Relaxed point defects in Sn2ZnHgP4 (I-42m)

Each is one defect in a periodic cell, named by the atoms that it adds and removes. Nearby atoms may have rearranged, and its site needn't be the most stable one. Unless it was free, the lattice is the bulk crystal's, which may come from another functional.

Zn in place of one Sn atom (Hg6P24Sn11Zn7, charge -2), relaxed in r2SCAN:
48
Lattice="2.8772 -8.6316 -5.7748 2.8772 8.6316 -5.7748 8.6316 -2.8772 5.7748" pbc="T T T"
Sn 5.759 -2.877 -8.659
P 7.27 -1.504 -7.153
P 4.303 1.608 -7.241
P 4.243 -4.237 -7.135
Zn 8.626 -2.875 -5.78
Hg 5.678 0.045 -5.835
Zn 2.928 -8.615 -5.741
Hg 5.696 -5.82 -5.7
P 7.258 -4.238 -4.4
P 13.019 -4.23 -4.385
P 4.249 -1.52 -4.395
P 10.001 -1.516 -4.401
P 7.266 1.512 -4.418
P 4.23 4.238 -4.413
P 4.147 -7.218 -4.307
Sn 5.71 -8.592 -2.93
Zn 2.879 -5.754 -2.897
Sn 8.622 -5.747 -2.879
Sn 2.883 -0.015 -2.881
Sn 8.632 0.002 -2.901
Sn 5.752 2.878 -2.908
Sn 5.71 -2.926 -2.849
Sn 11.545 -2.822 -2.842
P 4.332 -4.489 -1.469
P 10.15 -10.151 -1.354
P 7.117 -7.132 -1.38
P 10.162 -4.392 -1.383
P 1.361 -1.372 -1.37
P 7.114 -1.368 -1.389
P 4.394 1.372 -1.374
P 10.154 1.364 -1.389
P 7.118 4.391 -1.384
Zn 5.729 -5.722 -0.056
Hg 2.941 -2.937 -0.074
Zn 11.53 -0.046 -0.051
Zn 11.464 -5.782 0.04
Hg 8.627 -2.889 0.007
Zn 5.749 -0.016 -0.003
Hg 8.645 2.873 0.007
Hg 8.681 -8.559 0.066
P 7.108 -4.413 1.384
P 4.372 -1.371 1.381
P 10.15 -1.36 1.385
P 7.111 1.356 1.388
P 10.235 -7.174 1.467
Sn 8.685 -5.788 2.846
Sn 5.766 -2.867 2.885
Sn 8.635 -0.002 2.909

Sn in place of one Hg atom (Hg5P24Sn13Zn6, charge +2), loosely relaxed in r2SCAN:
48
Lattice="2.8772 -8.6316 -5.7748 2.8772 8.6316 -5.7748 8.6316 -2.8772 5.7748" pbc="T T T"
Sn 5.696 -2.895 -8.678
P 4.235 -4.264 -7.15
P 7.264 -1.505 -7.135
P 4.257 1.514 -7.141
Hg 5.758 -5.753 -5.772
Sn 5.755 0.001 -5.771
Zn 8.654 -2.887 -5.729
Zn 2.856 2.879 -5.734
P 4.24 -7.276 -4.408
P 7.273 -4.251 -4.399
P 13.021 -4.242 -4.421
P 4.243 -1.507 -4.408
P 10.032 -1.504 -4.394
P 7.261 1.511 -4.405
P 4.232 4.262 -4.395
Sn 5.784 -8.584 -2.904
Sn 8.643 -5.76 -2.89
Sn 2.931 -5.724 -2.918
Sn 5.81 -2.886 -2.871
Sn 11.496 -2.928 -2.902
Sn 2.843 0.05 -2.873
Sn 8.661 -0.043 -2.857
Sn 5.704 2.904 -2.857
Sn 8.626 5.757 -2.884
P 10.149 -10.16 -1.375
P 7.135 -7.115 -1.365
P 4.39 -4.359 -1.379
P 10.133 -4.391 -1.365
P 1.369 -1.367 -1.39
P 7.117 -1.36 -1.356
P 4.39 1.354 -1.366
P 10.157 1.356 -1.378
P 7.108 4.393 -1.378
Zn 11.506 -5.769 -0.051
Zn 5.757 -5.745 -0.06
Hg 8.67 -8.623 -0.017
Hg 2.868 -2.858 0.002
Hg 8.6 -2.912 0.021
Zn 5.741 -0.006 0.012
Hg 8.613 2.858 0.003
P 10.161 -7.105 1.381
P 7.08 -4.422 1.388
P 4.374 -1.367 1.387
P 10.111 -1.37 1.365
P 7.105 1.354 1.375
Sn 8.631 -5.752 2.881
Sn 8.609 -0.006 2.884
Zn 8.64 -2.882 5.753

Sn in place of one Zn atom (Hg6P24Sn13Zn5, charge +2), loosely relaxed in r2SCAN:
48
Lattice="2.8772 -8.6316 -5.7748 2.8772 8.6316 -5.7748 8.6316 -2.8772 5.7748" pbc="T T T"
Sn 5.8 -2.9 -8.627
Sn 8.675 -0.033 -8.607
Sn 5.713 2.926 -8.614
P 4.232 -4.222 -7.148
P 7.269 -1.509 -7.124
P 4.249 1.506 -7.135
Hg 5.814 -5.703 -5.867
Sn 2.876 -8.629 -5.772
Zn 8.619 -2.891 -5.766
Zn 8.623 2.865 -5.785
Hg 5.754 -0.002 -5.742
Hg 11.446 0.051 -5.674
Hg 5.805 5.695 -5.673
P 7.259 -4.24 -4.39
P 4.236 -1.523 -4.4
P 9.968 -1.526 -4.394
P 7.269 1.518 -4.403
P 4.222 4.217 -4.392
P 4.329 -7.177 -4.328
P 12.922 -4.329 -4.345
Sn 8.634 -5.746 -2.896
Sn 5.752 -2.871 -2.886
Sn 2.918 0.044 -2.933
Sn 8.608 -0.003 -2.893
Sn 11.459 2.849 -2.926
Sn 5.762 2.87 -2.897
Sn 8.6 5.713 -2.927
Sn 11.462 -2.836 -2.843
P 10.066 -10.055 -1.439
P 7.127 -7.103 -1.372
P 4.4 -4.388 -1.368
P 10.14 -4.399 -1.371
P 1.445 -1.442 -1.435
P 7.113 -1.366 -1.379
P 10.154 1.337 -1.388
P 4.411 1.355 -1.379
P 7.097 4.403 -1.38
Hg 8.571 2.813 -0.112
Zn 11.509 -5.736 -0.009
Hg 8.623 -2.877 -0.024
Zn 5.769 -0.008 -0.017
Zn 11.509 -0.011 -0.013
P 10.155 -7.095 1.371
P 7.113 -4.39 1.353
P 10.137 -1.368 1.352
P 4.403 -1.345 1.374
P 7.104 1.361 1.37
Sn 8.676 0.047 2.835
